Relaxed surfaces of Ti3Sn2O10 (P-421m)

Miller indices refer to the conventional cell with roughly a = 4.7 Å, c = 15.2 Å. A slab's termination, or an adsorbate's site, needn't be the most stable one. Unless it was free, the lattice is the bulk crystal's, which may come from another functional.

A (110) slab (80 O, 16 Sn and 24 Ti atoms), relaxed in r2SCAN+rVV10:
120
Lattice="6.5713 0 0 0 15.2974 0 0 0 27.1796" pbc="T T F"
O 1.643 6.867 7.18
O 1.643 10.116 7.234
O 1.643 0.716 7.326
O 1.643 3.624 7.268
O 1.643 13.087 7.311
Ti 1.643 2.221 8.335
Ti 1.643 11.523 8.298
Sn 1.643 5.298 8.385
Sn 1.643 8.438 8.383
O 3.704 8.447 8.434
O 6.153 8.447 8.434
Ti 1.643 14.524 8.38
O 3.695 2.226 8.542
O 6.162 2.226 8.542
O 3.716 5.209 8.466
O 6.141 5.209 8.466
O 3.677 11.633 8.46
O 6.18 11.633 8.46
O 3.694 14.56 8.542
O 6.163 14.56 8.542
Sn 4.928 6.82 8.716
Sn 4.928 10.064 8.761
Ti 4.928 0.736 8.895
Ti 4.928 3.649 8.856
Ti 4.928 13.119 8.877
O 1.643 6.858 9.816
O 1.643 10.026 9.769
O 1.643 0.736 9.885
O 1.643 3.737 9.878
O 1.643 13.077 9.87
O 4.928 3.692 10.637
O 4.928 0.734 10.668
O 4.928 6.856 10.701
O 4.928 10.067 10.736
O 4.928 13.069 10.664
Ti 1.643 0.738 11.668
Ti 1.643 3.663 11.696
Ti 1.643 13.11 11.657
Sn 1.643 6.826 11.828
Sn 1.643 10.067 11.784
O 0.35 2.227 11.887
O 2.935 2.227 11.887
O 0.377 5.202 11.926
O 2.909 5.202 11.926
O 0.364 8.453 11.927
O 2.921 8.453 11.927
O 0.318 11.646 11.906
O 2.967 11.646 11.906
O 0.348 14.563 11.901
O 2.937 14.563 11.901
Sn 4.928 5.258 12.043
Sn 4.928 8.466 12.037
Ti 4.928 2.203 12.145
Ti 4.928 11.587 12.099
Ti 4.928 14.535 12.1
O 4.928 0.727 13.242
O 4.928 13.082 13.228
O 4.928 3.634 13.276
O 4.928 6.858 13.297
O 4.928 10.107 13.289
O 1.643 0.727 13.938
O 1.643 3.634 13.903
O 1.643 6.858 13.882
O 1.643 10.107 13.891
O 1.643 13.082 13.951
Ti 1.643 2.203 15.034
Sn 1.643 5.258 15.136
Sn 1.643 8.466 15.143
Ti 1.643 11.587 15.08
Ti 1.643 14.535 15.08
O 3.636 2.227 15.292
O 6.221 2.227 15.292
O 3.662 5.202 15.254
O 6.194 5.202 15.254
O 3.65 8.453 15.253
O 6.207 8.453 15.253
O 3.604 11.646 15.273
O 6.253 11.646 15.273
O 3.634 14.563 15.279
O 6.223 14.563 15.279
Sn 4.928 6.826 15.351
Sn 4.928 10.067 15.396
Ti 4.928 0.738 15.512
Ti 4.928 3.663 15.484
Ti 4.928 13.11 15.523
O 1.643 10.067 16.444
O 1.643 0.734 16.511
O 1.643 3.692 16.543
O 1.643 6.856 16.479
O 1.643 13.069 16.515
O 4.928 0.736 17.294
O 4.928 3.737 17.302
O 4.928 13.077 17.309
O 4.928 6.858 17.363
O 4.928 10.026 17.411
Ti 1.643 0.736 18.285
Ti 1.643 3.649 18.323
Ti 1.643 13.119 18.303
Sn 1.643 10.064 18.419
Sn 1.643 6.82 18.463
O 0.41 2.226 18.638
O 2.876 2.226 18.638
O 0.408 14.56 18.638
O 2.878 14.56 18.638
O 0.431 5.209 18.714
O 2.855 5.209 18.714
O 0.419 8.447 18.745
O 2.867 8.447 18.745
O 0.391 11.633 18.719
O 2.894 11.633 18.719
Ti 4.928 2.221 18.845
Sn 4.928 5.298 18.795
Sn 4.928 8.438 18.797
Ti 4.928 14.524 18.8
Ti 4.928 11.523 18.882
O 4.928 0.716 19.853
O 4.928 3.624 19.912
O 4.928 10.116 19.945
O 4.928 13.087 19.869
O 4.928 6.867 20

A (110) slab (120 O, 24 Sn and 36 Ti atoms), relaxed in r2SCAN+rVV10 with the first 60 atoms held:
180
Lattice="6.5713 0 0 0 15.2974 0 0 0 33.7509" pbc="T T F"
O 1.643 3.628 13.921
O 1.643 0.727 13.952
O 1.643 6.843 13.959
O 1.643 10.111 13.977
O 1.643 13.096 13.953
Ti 4.928 0.738 15.233
Ti 1.643 2.186 15.233
O 3.649 2.201 15.233
O 6.208 2.201 15.233
Ti 4.928 3.657 15.233
Sn 1.643 5.224 15.233
O 3.673 5.187 15.233
O 6.184 5.187 15.233
Sn 4.928 6.825 15.233
Sn 1.643 8.472 15.233
O 3.655 8.455 15.233
O 6.202 8.455 15.233
Sn 4.928 10.073 15.233
Ti 1.643 11.64 15.233
O 3.617 11.67 15.233
O 6.24 11.67 15.233
Ti 4.928 13.111 15.233
Ti 1.643 14.559 15.233
O 3.648 14.57 15.233
O 6.209 14.57 15.233
O 1.643 0.727 16.513
O 1.643 3.628 16.544
O 1.643 6.843 16.506
O 1.643 10.111 16.488
O 1.643 13.096 16.512
O 4.928 0.727 17.238
O 4.928 3.628 17.207
O 4.928 6.843 17.245
O 4.928 13.096 17.239
O 4.928 10.111 17.262
Ti 1.643 0.738 18.518
O 0.363 2.201 18.518
O 2.922 2.201 18.518
Ti 4.928 2.186 18.518
Ti 1.643 3.657 18.518
O 0.387 5.187 18.518
O 2.899 5.187 18.518
Sn 4.928 5.224 18.518
Sn 1.643 6.825 18.518
O 0.369 8.455 18.518
O 2.916 8.455 18.518
Sn 4.928 8.472 18.518
Sn 1.643 10.073 18.518
Ti 4.928 11.64 18.518
O 0.331 11.67 18.518
O 2.954 11.67 18.518
Ti 1.643 13.111 18.518
O 0.362 14.57 18.518
O 2.923 14.57 18.518
Ti 4.928 14.559 18.518
O 4.928 0.727 19.799
O 4.928 3.628 19.83
O 4.928 6.843 19.792
O 4.928 10.111 19.774
O 4.928 13.096 19.798
O 1.643 3.615 7.343
O 1.643 6.857 7.265
O 1.643 10.121 7.316
O 1.643 0.714 7.415
O 1.643 13.095 7.394
Ti 1.643 2.223 8.425
O 3.705 8.45 8.416
O 6.152 8.45 8.416
Ti 1.643 11.535 8.378
O 3.702 2.218 8.548
O 6.155 2.218 8.548
O 3.721 5.199 8.465
O 6.136 5.199 8.465
Sn 1.643 5.285 8.474
Sn 1.643 8.439 8.461
O 3.682 11.643 8.459
O 6.174 11.643 8.459
Ti 1.643 14.53 8.478
O 3.7 14.563 8.551
O 6.157 14.563 8.551
Sn 4.928 6.819 8.659
Sn 4.928 10.066 8.706
Ti 4.928 3.645 8.833
Ti 4.928 0.737 8.877
Ti 4.928 13.123 8.854
O 1.643 6.859 9.889
O 1.643 10.028 9.851
O 1.643 0.731 9.975
O 1.643 3.73 9.953
O 1.643 13.078 9.955
O 4.928 3.678 10.624
O 4.928 6.856 10.642
O 4.928 0.735 10.667
O 4.928 10.072 10.684
O 4.928 13.072 10.655
Ti 1.643 0.737 11.794
Ti 1.643 3.666 11.828
Ti 1.643 13.109 11.778
O 0.331 2.227 11.918
O 2.954 2.227 11.918
O 0.368 5.207 11.945
O 2.918 5.207 11.945
Sn 1.643 6.826 11.912
Sn 1.643 10.066 11.89
O 0.303 11.642 11.928
O 2.983 11.642 11.928
O 0.328 14.563 11.93
O 2.957 14.563 11.93
Sn 4.928 5.265 11.973
O 0.358 8.45 11.953
O 2.927 8.45 11.953
Sn 4.928 8.456 11.958
Ti 4.928 11.568 12.014
Ti 4.928 14.525 12.036
Ti 4.928 2.199 12.068
O 4.928 0.728 13.216
O 4.928 3.648 13.237
O 4.928 6.856 13.223
O 4.928 10.094 13.203
O 4.928 13.078 13.21
O 1.643 0.728 20.534
O 1.643 3.648 20.514
O 1.643 6.856 20.528
O 1.643 10.094 20.548
O 1.643 13.078 20.54
Ti 1.643 2.199 21.683
Ti 1.643 11.568 21.737
Ti 1.643 14.525 21.714
O 3.617 2.227 21.833
O 6.24 2.227 21.833
O 3.653 5.207 21.806
O 6.204 5.207 21.806
Sn 1.643 5.265 21.778
Sn 4.928 6.826 21.839
O 3.644 8.45 21.797
O 6.213 8.45 21.797
Sn 1.643 8.456 21.793
O 3.588 11.642 21.823
O 6.268 11.642 21.823
O 3.614 14.563 21.821
O 6.243 14.563 21.821
Ti 4.928 3.666 21.923
Sn 4.928 10.066 21.861
Ti 4.928 0.737 21.957
Ti 4.928 13.109 21.973
O 1.643 0.735 23.084
O 1.643 3.678 23.127
O 1.643 6.856 23.109
O 1.643 10.072 23.067
O 1.643 13.072 23.096
O 4.928 0.731 23.775
O 4.928 3.73 23.798
O 4.928 13.078 23.796
O 4.928 6.859 23.862
O 4.928 10.028 23.9
Ti 1.643 0.737 24.874
Ti 1.643 3.645 24.918
Ti 1.643 13.123 24.897
Sn 1.643 10.066 25.045
Sn 1.643 6.819 25.092
O 0.417 2.218 25.203
O 2.869 2.218 25.203
O 0.414 14.563 25.199
O 2.872 14.563 25.199
Ti 4.928 2.223 25.326
O 0.435 5.199 25.286
O 2.85 5.199 25.286
Sn 4.928 5.285 25.277
O 0.42 8.45 25.335
O 2.866 8.45 25.335
Sn 4.928 8.439 25.29
O 0.397 11.643 25.292
O 2.889 11.643 25.292
Ti 4.928 14.53 25.273
Ti 4.928 11.535 25.373
O 4.928 0.714 26.335
O 4.928 3.615 26.408
O 4.928 10.121 26.435
O 4.928 13.095 26.356
O 4.928 6.857 26.486
